Relaxed structures from a DFT study of an O vacancy in amorphous In-Ga-Zn oxide (In:Ga:Zn = 4:1:1)

They can include metastable forms and reference structures, such as a clean host or a free molecule. Learned potentials proposed many of the starting structures, and made any amorphous part.

A periodic cell (Ga12In48O101Zn12, charge +2), relaxed in r2SCAN:
173
Lattice="13.1555 0 0 0 13.1555 0 0 0 13.1555" pbc="T T T"
O 1.171 0.608 0.088
O 5.018 3.392 0.175
In 3.392 7.353 0.223
In 8.806 3.352 0.369
O 9.659 11.081 0.592
Ga 11.562 1.47 0.782
In 6.066 1.656 0.849
O 2.474 5.475 0.794
O 2.511 11.526 0.814
In 6.77 7.313 0.951
In 3.057 0.486 1.08
O 9.745 1.608 1.106
O 12.231 5.201 1.235
In 10.685 6.599 1.241
O 0.897 8.101 1.205
O 11.732 12.848 1.197
In 0.471 11.955 1.257
O 5.399 10.922 1.44
O 8.896 7.704 1.496
O 7.465 0.14 1.56
In 4.022 4.299 1.705
O 7.418 2.95 1.907
O 9.674 4.669 1.944
In 3.616 9.985 1.93
O 6.167 5.579 2.053
In 0.796 6.112 2.06
O 2.875 2.449 2.196
O 12.146 2.444 2.24
O 3.816 7.909 2.216
O 4.818 0.525 2.379
O 12.393 10.612 2.473
In 10.496 11.456 2.494
Ga 11.544 4.155 2.598
O 1.387 0.089 2.85
O 6.511 8.306 2.81
In 8.643 1.428 2.949
In 6.325 12.057 2.872
O 11.863 7.263 2.968
In 0.914 2.25 3.155
In 7.759 4.759 3.159
In 0.094 8.861 3.154
O 0.685 4.366 3.343
O 8.549 10.842 3.28
In 8.444 8.657 3.424
O 2.034 10.092 3.387
In 5.106 6.896 3.51
O 3.943 5.029 3.688
In 3.858 1.628 3.942
O 1.607 7.015 3.888
O 10.155 13.139 3.851
O 7.339 0.313 4.277
O 8.769 6.375 4.349
O 8.412 3.065 4.42
O 11.164 4.63 4.383
O 5.445 2.796 4.479
O 5.408 10.986 4.451
In 1.666 11.925 4.539
In 10.853 6.845 4.736
O 10.16 8.862 4.675
In 2.13 5.073 4.765
O 6.332 5.605 4.831
Zn 8.648 12.108 4.786
O 12.923 1.923 4.936
In 2.483 8.681 4.982
O 3.201 0.091 5.139
O 2.333 2.761 5.063
In 11.743 0.298 5.179
O 4.609 8.123 5.292
O 12.898 11.767 5.321
Ga 5.09 4.347 5.428
O 0.179 8.77 5.407
Zn 9.47 4.217 5.503
O 7.478 8.582 5.478
Ga 5.869 9.526 5.516
In 6.983 1.943 5.661
In 12.492 3.765 5.866
Ga 7.458 6.664 5.909
O 2.745 10.605 5.968
In 4.52 12.052 6.192
O 0.793 5.153 6.331
O 3.772 5.241 6.419
In 9.272 9.414 6.465
Zn 12.696 10.235 6.553
O 8.815 11.491 6.556
Ga 1.834 1.953 6.661
O 11.419 6.572 6.744
In 0.368 7.136 6.811
O 2.474 7.665 6.806
O 5.759 0.527 6.873
O 10.675 3.592 6.928
O 8.476 5.397 6.869
O 5.971 3.539 6.957
Ga 4.26 7.048 7.042
O 8.365 1.36 7.1
O 5.804 10.551 7.062
O 11.173 0.446 7.186
O 6.158 6.942 7.343
O 1.406 0.322 7.452
O 0.268 2.71 7.519
O 11.009 9.981 7.607
Zn 10.004 2.013 7.829
Ga 2.431 10.517 7.796
Zn 10.536 11.839 7.811
In 7.546 12.722 7.757
O 3.175 2.546 7.871
In 10.303 5.343 8.112
O 8.795 8.303 8.116
O 0.677 10.391 8.15
O 3.607 11.963 8.206
Zn 12.833 0.522 8.281
In 5.158 1.94 8.345
In 7.111 4.561 8.411
In 3.182 4.575 8.481
O 3.444 9.343 8.819
O 3.937 6.544 8.882
O 0.565 7.149 8.854
Zn 7.061 7.905 8.878
In 5.089 10.609 9.127
Ga 0.302 3.363 9.227
In 2.435 0.263 9.297
O 8.971 4.174 9.309
O 9.097 12.166 9.265
In 10.288 8.857 9.446
O 6.67 2.719 9.47
O 6.474 12.253 9.451
O 11.927 12.336 9.482
O 11.936 4.349 9.692
O 1.534 4.599 9.731
In 2.324 7.836 9.706
O 10.095 1.79 9.825
O 10.3 6.678 9.819
O 6.717 9.54 9.883
O 0.643 1.663 10.04
O 7.021 6.137 9.972
O 4.201 1.095 10.065
Ga 10.421 0.007 10.175
O 4.4 4.155 10.221
In 12.341 6.499 10.222
In 0.049 10.668 10.155
Ga 7.869 11.008 10.34
Zn 8.25 2.411 10.431
O 12.084 8.875 10.447
O 1.638 12.026 10.583
Zn 8.819 5.585 10.701
In 5.047 6.054 10.805
O 9.346 9.989 10.941
Zn 10.943 3.274 11.029
O 1.496 9.2 11.147
Zn 5.455 12.961 11.099
O 4.556 11.204 11.175
O 3.005 6.668 11.383
In 4.095 2.613 11.596
Ga 0.7 1.771 11.93
In 1.713 5.059 11.866
In 2.64 10.787 11.937
O 7.197 11.828 11.937
O 10.336 13.047 11.947
O 9.627 4.418 12.006
O 0.168 6.428 11.983
O 2.074 3.037 12.135
O 7.749 1.832 12.289
O 12.104 2.288 12.348
In 13.036 8.561 12.538
In 5.797 10.283 12.646
O 12.951 10.76 12.57
O 4.612 0.768 12.695
Zn 11.279 11.587 12.711
O 5.318 6.627 12.764
O 7.232 8.839 12.782
In 9.263 9.19 12.917
O 11.014 8.051 12.958
O 3.835 9.338 12.991
In 8.575 13.03 12.999

A periodic cell (Ga12In48O101Zn12, charge +2), relaxed in HSE06:
173
Lattice="13.1555 0 0 0 13.1555 0 0 0 13.1555" pbc="T T T"
O 1.206 0.592 0.065
In 3.556 7.293 0.17
O 4.905 3.384 0.252
In 8.782 3.341 0.386
O 9.665 11.116 0.603
O 2.44 5.525 0.739
Ga 11.544 1.489 0.783
O 2.49 11.489 0.795
In 6.039 1.685 0.868
In 6.849 7.36 0.958
In 3.061 0.43 1.073
O 9.734 1.617 1.134
O 0.785 8.14 1.249
In 0.465 11.957 1.248
O 11.745 12.875 1.19
O 12.218 5.278 1.272
In 10.711 6.692 1.295
O 8.945 7.789 1.545
O 5.339 10.929 1.463
O 7.433 0.144 1.568
In 3.724 4.175 1.709
O 7.408 2.945 1.914
O 9.67 4.683 1.913
In 3.576 9.929 1.897
O 6.337 5.667 2.036
In 0.806 6.161 2.06
O 2.803 2.337 2.217
O 12.151 2.498 2.201
O 3.848 7.864 2.154
O 4.796 0.539 2.378
O 12.39 10.655 2.498
In 10.51 11.508 2.494
Ga 11.479 4.177 2.552
O 6.521 8.342 2.818
O 1.35 0.053 2.859
In 6.265 12.091 2.875
In 8.622 1.428 2.958
O 11.838 7.318 3.019
In 0.867 2.232 3.174
O 0.888 4.361 3.216
In 7.786 4.751 3.153
In 0.068 8.898 3.172
O 8.605 10.875 3.285
In 5.144 6.858 3.448
In 8.431 8.752 3.426
O 2.044 10.072 3.383
O 3.962 5.001 3.615
O 10.163 0.004 3.872
O 1.631 7.021 3.882
In 3.828 1.593 3.971
O 7.328 0.328 4.27
O 11.225 4.646 4.346
O 8.405 3.064 4.422
O 8.818 6.229 4.446
O 5.4 2.754 4.536
O 5.49 11 4.489
In 1.669 11.898 4.531
In 2.161 5.078 4.73
O 10.111 8.836 4.709
O 6.32 5.592 4.824
In 10.852 6.855 4.762
Zn 8.634 12.128 4.793
O 12.838 1.958 4.906
In 2.486 8.667 4.973
O 3.242 0.004 5.102
O 2.301 2.702 5.07
In 11.744 0.298 5.204
O 4.591 8.094 5.213
O 12.918 11.79 5.347
Ga 5.107 4.33 5.444
O 0.18 8.764 5.416
Zn 9.459 4.295 5.459
O 7.481 8.561 5.463
Ga 5.852 9.475 5.499
In 6.981 1.934 5.663
In 12.474 3.777 5.873
Ga 7.438 6.65 5.91
O 2.733 10.578 5.968
O 0.778 5.17 6.239
In 4.54 12.013 6.208
O 3.772 5.23 6.391
In 9.243 9.433 6.477
Zn 12.697 10.235 6.562
O 8.769 11.499 6.568
Ga 1.842 1.996 6.715
O 11.438 6.567 6.749
In 0.392 7.123 6.8
O 2.49 7.673 6.803
O 5.768 0.507 6.897
O 10.653 3.631 6.898
O 8.435 5.42 6.927
O 5.982 3.532 6.974
Ga 4.254 7.034 7.011
O 8.377 1.363 7.079
O 5.715 10.447 7.067
O 11.188 0.453 7.207
O 6.125 7.018 7.299
O 1.423 0.368 7.503
O 0.286 2.766 7.521
O 10.989 10.002 7.598
Zn 10.002 2.047 7.827
Ga 2.434 10.484 7.793
Zn 10.514 11.851 7.821
In 7.565 12.766 7.794
O 3.223 2.582 7.858
In 10.286 5.371 8.086
O 8.803 8.323 8.122
O 0.68 10.411 8.157
O 3.605 11.934 8.208
Zn 12.84 0.496 8.32
In 5.166 1.924 8.355
In 7.156 4.488 8.419
In 3.231 4.57 8.5
O 0.59 7.133 8.842
Zn 7.059 7.901 8.845
O 3.951 6.524 8.867
O 3.413 9.345 8.876
In 5.085 10.578 9.132
Ga 0.325 3.369 9.245
In 2.452 0.213 9.318
O 9.021 4.157 9.284
O 9.089 12.171 9.278
O 6.722 2.65 9.443
In 10.284 8.871 9.443
O 6.47 12.223 9.441
O 11.919 12.328 9.517
O 11.976 4.358 9.721
O 1.58 4.589 9.728
In 2.33 7.813 9.722
O 10.097 1.782 9.822
O 10.31 6.681 9.803
O 7.035 6.098 9.914
O 6.712 9.525 9.88
O 4.184 1.102 10.07
O 0.657 1.674 10.056
Ga 10.411 0.007 10.186
O 4.452 4.124 10.233
In 12.343 6.52 10.195
In 0.052 10.654 10.156
Ga 7.849 10.993 10.344
O 12.081 8.874 10.42
Zn 8.267 2.414 10.49
O 1.643 11.994 10.589
Zn 8.842 5.57 10.67
In 5.094 6.029 10.767
O 9.337 9.989 10.933
Zn 10.96 3.264 11.014
Zn 5.443 12.954 11.098
O 1.483 9.178 11.161
O 4.557 11.194 11.187
O 3.062 6.643 11.364
In 4.069 2.615 11.62
In 1.704 5.09 11.841
Ga 0.707 1.782 11.946
O 0.176 6.457 11.944
In 2.646 10.748 11.923
O 7.185 11.827 11.937
O 9.542 4.31 11.953
O 10.286 13.071 11.955
O 2.061 3.073 12.149
O 7.708 1.824 12.328
O 12.109 2.28 12.353
In 13.024 8.57 12.543
O 12.922 10.762 12.563
O 4.609 0.782 12.7
O 5.453 6.653 12.686
In 5.79 10.309 12.681
Zn 11.274 11.637 12.711
O 7.261 8.913 12.834
O 11 8.067 12.941
In 9.287 9.242 12.919
O 3.849 9.312 12.973
In 8.537 13.029 13.014

A periodic cell (Ga12In48O101Zn12), relaxed in r2SCAN:
173
Lattice="13.1555 0 0 0 13.1555 0 0 0 13.1555" pbc="T T T"
In 3.476 7.309 0.139
O 1.146 0.628 0.182
O 4.91 3.436 0.189
In 7.102 6.896 0.422
In 8.879 3.73 0.483
O 9.625 11.128 0.591
O 2.314 5.556 0.734
Ga 11.444 1.525 0.775
In 6.006 1.683 0.794
O 2.474 11.485 0.83
O 9.622 1.732 1.01
In 3.034 0.423 1.11
O 12.152 5.301 1.145
In 10.505 6.653 1.202
O 0.776 8.2 1.16
O 11.65 12.917 1.244
In 0.419 12.006 1.304
O 5.365 10.955 1.416
O 7.415 0.177 1.557
In 3.672 4.206 1.621
O 8.859 7.961 1.601
O 7.373 3.06 1.815
In 3.598 9.976 1.935
In 0.692 6.246 2.027
O 9.742 4.731 2.133
O 6.423 5.911 2.08
O 3.784 7.9 2.134
O 2.74 2.39 2.206
O 12.083 2.508 2.207
O 4.775 0.562 2.41
O 12.317 10.673 2.509
In 10.405 11.483 2.51
Ga 11.666 4.268 2.648
O 1.341 0.058 2.924
In 8.578 1.497 2.88
O 11.841 7.285 2.943
In 6.298 12.075 2.873
In 0.812 2.229 3.157
O 0.605 4.405 3.228
In 7.769 4.838 3.227
In 0.017 8.928 3.183
O 8.456 10.917 3.301
In 5.118 6.958 3.406
O 1.992 10.085 3.406
O 3.887 5.058 3.529
O 6.276 8.733 3.479
In 8.351 8.718 3.503
O 10.087 0.028 3.83
O 1.567 7.036 3.861
In 3.805 1.647 3.95
O 7.303 0.369 4.248
O 8.715 6.516 4.304
O 8.38 3.106 4.397
O 11.204 4.687 4.449
O 5.229 11.127 4.404
O 5.387 2.817 4.495
In 1.644 11.919 4.601
In 2.083 5.091 4.688
In 10.805 6.902 4.699
O 10.133 8.936 4.71
O 6.282 5.628 4.778
Zn 8.595 12.171 4.832
O 12.806 1.95 4.907
O 2.238 2.784 5.003
In 2.409 8.675 5.029
In 11.678 0.289 5.14
O 3.095 0.224 5.297
O 4.48 8.061 5.324
Ga 5.83 9.484 5.252
Ga 5.091 4.374 5.437
O 0.152 8.77 5.428
O 12.861 11.775 5.36
Zn 9.521 4.151 5.522
In 6.952 1.961 5.652
O 7.501 8.585 5.729
Ga 7.401 6.685 5.894
In 12.485 3.75 5.977
O 2.695 10.623 5.982
In 4.525 12.076 6.197
O 0.788 5.168 6.312
O 3.715 5.256 6.331
Ga 1.925 1.795 6.578
In 9.279 9.342 6.576
Zn 12.683 10.225 6.585
O 8.805 11.454 6.566
O 8.434 5.368 6.737
O 11.403 6.698 6.7
O 5.79 0.542 6.901
O 8.473 1.308 6.898
In 0.327 7.128 6.91
O 2.389 7.705 6.904
O 5.675 10.45 6.923
O 5.957 3.582 6.96
O 10.679 3.707 7.017
Ga 4.223 7.068 7.02
O 11.15 0.431 7.145
O 6.112 6.842 7.344
O 1.43 0.229 7.478
O 0.33 2.588 7.502
O 11.01 9.95 7.674
Zn 9.985 2.086 7.797
O 3.224 2.461 7.779
Ga 2.452 10.522 7.819
Zn 10.534 11.82 7.754
In 7.613 12.798 7.785
In 10.15 5.734 8.063
Zn 12.833 0.502 8.162
O 9.024 7.94 8.162
O 0.693 10.378 8.164
O 3.641 11.959 8.214
In 3.19 4.515 8.347
In 5.206 1.986 8.394
In 7.176 4.565 8.414
O 3.845 6.51 8.835
Zn 7.14 7.772 8.845
O 3.421 9.37 8.912
O 0.41 7.132 8.989
In 5.143 10.601 9.066
O 6.962 2.589 9.233
Ga 0.415 3.215 9.23
O 9.136 12.056 9.23
In 2.504 0.277 9.311
O 9.064 4.492 9.269
O 6.543 12.213 9.44
In 10.443 8.737 9.542
O 11.968 12.422 9.469
O 1.618 4.509 9.638
O 9.984 1.677 9.692
In 2.237 7.843 9.69
O 6.798 9.483 9.658
O 12.045 4.069 9.787
O 4.509 3.998 10.042
O 6.94 6.088 9.954
O 10.582 6.637 10.021
O 4.282 1.093 10.08
O 0.835 1.595 10.114
In 0.099 10.82 10.147
Ga 10.392 13.112 10.128
Ga 7.906 10.892 10.275
In 12.506 6.077 10.496
O 12.109 9.192 10.594
O 1.724 12.041 10.611
Zn 8.113 2.244 10.661
In 4.962 5.971 10.661
Zn 10.944 2.961 10.904
Zn 8.909 5.458 10.93
O 9.342 9.862 10.904
O 1.508 9.207 11.226
O 4.654 11.246 11.17
Zn 5.655 13.038 11.175
O 2.914 6.611 11.343
In 4.022 2.611 11.587
O 9.244 3.447 11.687
In 1.491 5.093 11.856
In 2.735 10.787 11.922
O 7.305 11.552 11.938
O 10.229 13.086 11.908
O 7.102 1.218 12.042
Ga 0.734 1.766 11.993
O 2.051 3.105 12.202
O 12.118 2.204 12.338
O 5.286 6.459 12.635
In 12.943 8.828 12.553
O 12.943 10.955 12.639
O 4.43 0.797 12.738
O 7.208 8.742 12.703
In 5.807 10.224 12.666
Zn 11.24 11.714 12.736
O 8.772 5.832 12.848
In 9.216 9.24 12.922
O 11.013 8.136 12.996
O 3.871 9.31 12.963
In 8.463 12.956 12.973

A periodic cell (Ga12In48O101Zn12), relaxed in HSE06:
173
Lattice="13.1555 0 0 0 13.1555 0 0 0 13.1555" pbc="T T T"
In 3.543 7.285 0.128
O 1.171 0.628 0.174
O 4.87 3.423 0.212
In 7.128 6.901 0.425
In 8.892 3.741 0.489
O 9.632 11.129 0.587
O 2.322 5.576 0.725
Ga 11.448 1.538 0.795
In 6.008 1.695 0.779
O 2.472 11.487 0.82
O 9.636 1.761 1.042
In 3.041 0.42 1.1
O 12.166 5.335 1.166
In 10.53 6.679 1.22
O 0.726 8.217 1.181
O 11.654 12.929 1.244
In 0.42 12.021 1.308
O 5.335 10.939 1.441
O 7.414 0.177 1.55
In 3.606 4.175 1.623
O 8.886 7.961 1.612
O 7.378 3.063 1.795
In 3.562 9.951 1.903
In 0.711 6.265 2.027
O 9.751 4.747 2.12
O 6.457 5.931 2.081
O 3.814 7.891 2.107
O 2.725 2.362 2.228
O 12.116 2.534 2.195
O 4.777 0.579 2.387
O 12.32 10.694 2.532
In 10.414 11.494 2.501
Ga 11.68 4.281 2.645
O 1.311 0.055 2.928
In 8.571 1.504 2.871
In 6.268 12.103 2.859
O 11.83 7.303 2.966
In 0.809 2.226 3.185
O 0.644 4.408 3.21
In 7.778 4.842 3.216
In 0.001 8.938 3.18
O 8.506 10.899 3.291
In 5.123 6.94 3.395
O 2.002 10.076 3.397
O 3.874 5.051 3.497
O 6.301 8.689 3.498
In 8.361 8.719 3.5
O 10.101 0.023 3.832
O 1.583 7.037 3.848
In 3.802 1.625 3.958
O 7.319 0.382 4.23
O 8.719 6.485 4.321
O 8.366 3.11 4.388
O 11.208 4.695 4.435
O 5.359 11.134 4.449
O 5.359 2.791 4.545
In 1.659 11.907 4.584
In 2.094 5.095 4.67
In 10.799 6.897 4.704
O 10.113 8.908 4.73
O 6.276 5.608 4.769
Zn 8.591 12.156 4.808
O 12.758 1.984 4.901
O 2.226 2.739 5.012
In 2.407 8.667 5.016
In 11.693 0.291 5.125
O 3.168 0.121 5.208
O 4.469 8.049 5.294
Ga 5.842 9.456 5.259
O 0.155 8.763 5.42
O 12.891 11.804 5.372
Zn 9.508 4.169 5.512
Ga 5.111 4.359 5.474
In 6.955 1.942 5.649
O 7.508 8.576 5.744
Ga 7.387 6.678 5.882
In 12.461 3.773 5.976
O 2.689 10.599 5.972
In 4.543 12.043 6.202
O 0.777 5.176 6.261
O 3.719 5.242 6.331
Ga 1.896 1.895 6.641
In 9.273 9.344 6.577
Zn 12.686 10.226 6.569
O 8.77 11.451 6.561
O 11.416 6.673 6.69
O 8.421 5.38 6.751
O 5.792 0.527 6.914
O 8.445 1.31 6.933
In 0.339 7.118 6.896
O 2.392 7.697 6.88
O 5.614 10.388 6.945
O 5.992 3.571 6.974
O 10.663 3.709 7.002
Ga 4.216 7.06 6.997
O 11.156 0.417 7.126
O 6.093 6.859 7.314
O 1.463 0.296 7.488
O 0.321 2.636 7.513
O 11.001 9.96 7.659
Zn 10.5 11.821 7.742
Zn 9.991 2.079 7.789
O 3.257 2.523 7.768
Ga 2.453 10.503 7.803
In 7.606 12.788 7.795
Zn 12.839 0.455 8.136
In 10.13 5.771 8.052
O 0.691 10.428 8.149
O 9.033 7.956 8.165
O 3.63 11.944 8.211
In 5.211 1.98 8.386
In 3.206 4.539 8.379
In 7.202 4.545 8.424
O 3.85 6.521 8.831
Zn 7.13 7.774 8.813
O 3.385 9.374 8.94
O 0.426 7.153 8.972
In 5.121 10.583 9.073
O 9.125 12.041 9.235
In 2.51 0.249 9.324
O 6.922 2.614 9.28
Ga 0.428 3.209 9.258
O 9.085 4.513 9.267
O 6.535 12.187 9.434
In 10.446 8.746 9.547
O 11.965 12.431 9.476
O 1.611 4.529 9.626
O 9.973 1.666 9.69
In 2.239 7.837 9.714
O 6.767 9.468 9.663
O 12.064 4.048 9.828
O 6.931 6.079 9.914
O 10.624 6.654 9.987
O 4.265 1.108 10.067
O 0.874 1.601 10.133
O 4.483 4.017 10.082
In 0.1 10.823 10.125
Ga 10.378 13.103 10.124
Ga 7.88 10.866 10.278
In 12.53 6.064 10.458
In 4.979 5.974 10.646
O 12.082 9.249 10.608
O 1.721 12.019 10.607
Zn 8.107 2.233 10.677
Zn 10.935 2.941 10.915
Zn 8.918 5.451 10.934
O 9.301 9.821 10.901
O 1.486 9.199 11.238
O 4.641 11.233 11.184
Zn 5.634 13.031 11.169
O 2.943 6.615 11.345
In 4.005 2.619 11.592
O 9.237 3.445 11.698
In 1.499 5.121 11.856
In 2.721 10.771 11.919
O 7.285 11.534 11.938
O 10.193 13.075 11.9
Ga 0.74 1.78 12.007
O 7.1 1.196 12.051
O 2.043 3.133 12.204
O 12.118 2.182 12.346
O 5.336 6.471 12.602
In 12.928 8.853 12.561
O 4.425 0.813 12.729
In 5.791 10.228 12.69
O 12.941 10.965 12.67
Zn 11.244 11.743 12.741
O 8.772 5.834 12.841
O 7.206 8.771 12.775
In 9.218 9.246 12.93
O 11.009 8.148 12.997
O 3.86 9.299 12.955
In 8.441 12.924 12.967

A periodic cell (Ga12In48O101Zn12), relaxed in r2SCAN:
173
Lattice="13.1555 0 0 0 13.1555 0 0 0 13.1555" pbc="T T T"
O 1.114 0.6 0.168
O 4.907 3.412 0.19
In 3.425 7.317 0.183
In 8.855 3.677 0.524
In 7.067 6.903 0.481
O 9.621 11.089 0.617
O 2.314 5.528 0.725
Ga 11.444 1.478 0.811
In 5.977 1.647 0.809
O 2.478 11.482 0.827
O 9.618 1.698 1.033
In 2.989 0.431 1.14
In 10.508 6.618 1.144
O 12.114 5.229 1.167
O 0.84 8.174 1.165
O 11.644 12.86 1.228
In 0.411 11.946 1.252
O 5.399 10.942 1.406
O 7.41 0.165 1.573
In 3.702 4.223 1.627
O 8.844 7.924 1.585
O 7.348 3.02 1.85
In 3.627 9.989 1.934
In 0.664 6.207 1.988
O 6.4 5.873 2.112
O 2.751 2.406 2.219
O 9.716 4.703 2.151
O 3.808 7.915 2.17
O 12.065 2.451 2.262
O 4.769 0.552 2.413
O 12.355 10.657 2.526
In 10.438 11.457 2.525
Ga 11.637 4.22 2.664
O 1.339 0.062 2.889
In 8.572 1.477 2.903
O 11.847 7.287 2.874
In 6.3 12.066 2.881
In 0.076 8.899 3.148
In 0.824 2.229 3.18
O 0.605 4.394 3.23
In 7.763 4.816 3.25
O 8.465 10.925 3.294
In 5.138 6.962 3.434
O 2.038 10.101 3.391
O 3.898 5.07 3.535
O 6.307 8.737 3.485
In 8.367 8.726 3.468
O 10.112 0.023 3.842
O 1.55 7.045 3.848
In 3.821 1.657 3.96
O 7.303 0.359 4.272
O 8.703 6.524 4.293
O 8.389 3.093 4.427
O 5.233 11.117 4.404
O 5.401 2.821 4.519
O 11.19 4.662 4.455
In 10.797 6.895 4.606
O 10.143 8.948 4.65
In 1.663 11.926 4.571
In 2.092 5.099 4.669
O 6.293 5.625 4.804
Zn 8.617 12.171 4.821
O 12.852 1.973 4.964
O 2.262 2.797 5.023
In 2.475 8.693 4.987
O 3.123 0.196 5.248
In 11.705 0.318 5.152
Ga 5.878 9.514 5.263
O 4.554 8.086 5.352
O 0.206 8.837 5.391
O 12.892 11.813 5.362
Ga 5.102 4.371 5.467
Zn 9.536 4.131 5.552
In 6.962 1.956 5.682
O 7.524 8.588 5.76
Ga 7.42 6.692 5.888
In 12.477 3.784 6.006
O 2.721 10.632 5.978
In 4.522 12.095 6.196
O 0.807 5.178 6.292
O 3.733 5.266 6.341
In 9.322 9.34 6.525
O 8.838 11.444 6.547
Ga 1.887 1.892 6.625
O 11.433 6.761 6.572
Zn 12.744 10.266 6.58
O 8.485 5.399 6.743
In 0.37 7.168 6.793
O 2.439 7.71 6.831
O 5.772 0.574 6.936
O 8.468 1.269 6.934
O 5.786 10.552 6.927
O 6.006 3.602 6.973
Ga 4.248 7.074 7.029
O 10.675 3.722 7.073
O 11.196 0.463 7.17
O 6.16 6.819 7.375
O 1.443 0.298 7.483
O 0.327 2.678 7.562
O 11.025 9.992 7.626
Zn 10.532 11.864 7.731
In 7.566 12.721 7.742
Zn 9.996 2.055 7.801
O 3.235 2.52 7.795
Ga 2.467 10.505 7.809
In 10.195 5.874 8.016
Zn 12.861 0.495 8.242
O 9.072 7.943 8.198
O 0.709 10.433 8.185
O 3.643 11.951 8.218
In 5.226 2.055 8.425
In 3.162 4.556 8.369
In 7.227 4.631 8.405
O 3.869 6.516 8.84
O 0.532 7.125 8.846
O 3.477 9.338 8.847
Zn 7.148 7.773 8.873
In 5.158 10.607 9.064
O 9.14 12.063 9.207
In 2.522 0.273 9.31
O 6.984 2.698 9.267
Ga 0.394 3.25 9.31
O 9.122 4.761 9.351
In 10.466 8.891 9.46
O 6.556 12.218 9.464
O 11.963 12.391 9.499
O 6.83 9.493 9.647
O 9.974 1.691 9.721
O 1.607 4.552 9.69
In 2.257 7.853 9.697
O 6.892 6.087 10.014
O 4.297 1.102 10.079
O 0.804 1.582 10.107
O 4.463 3.995 10.084
O 12.134 4.109 10.073
In 12.156 6.334 10.054
Ga 10.389 13.113 10.137
In 0.125 10.797 10.212
Ga 7.918 10.914 10.277
O 12.17 9.063 10.487
O 1.732 12.077 10.642
Zn 8.071 2.134 10.675
In 4.924 5.957 10.72
O 9.384 9.905 10.896
Zn 10.881 3.003 10.972
Zn 8.576 5.333 11.052
O 1.543 9.252 11.171
O 4.668 11.231 11.167
Zn 5.627 13.029 11.186
O 2.938 6.639 11.35
In 3.973 2.594 11.609
O 9.123 3.408 11.701
In 1.532 5.096 11.801
O 0.042 6.495 11.816
In 2.749 10.801 11.932
O 10.209 13.025 11.913
Ga 0.679 1.741 11.989
O 7.328 11.499 11.961
O 7.071 1.145 12.054
O 1.986 3.095 12.193
O 12.067 2.16 12.365
In 12.991 8.582 12.471
O 12.91 10.824 12.597
O 4.381 0.783 12.748
O 5.251 6.443 12.705
O 7.208 8.695 12.657
In 5.814 10.19 12.658
Zn 11.227 11.629 12.716
O 8.703 5.783 12.898
O 10.967 8.116 12.945
In 9.203 9.224 12.912
O 3.873 9.305 12.972
In 8.463 12.907 13.005
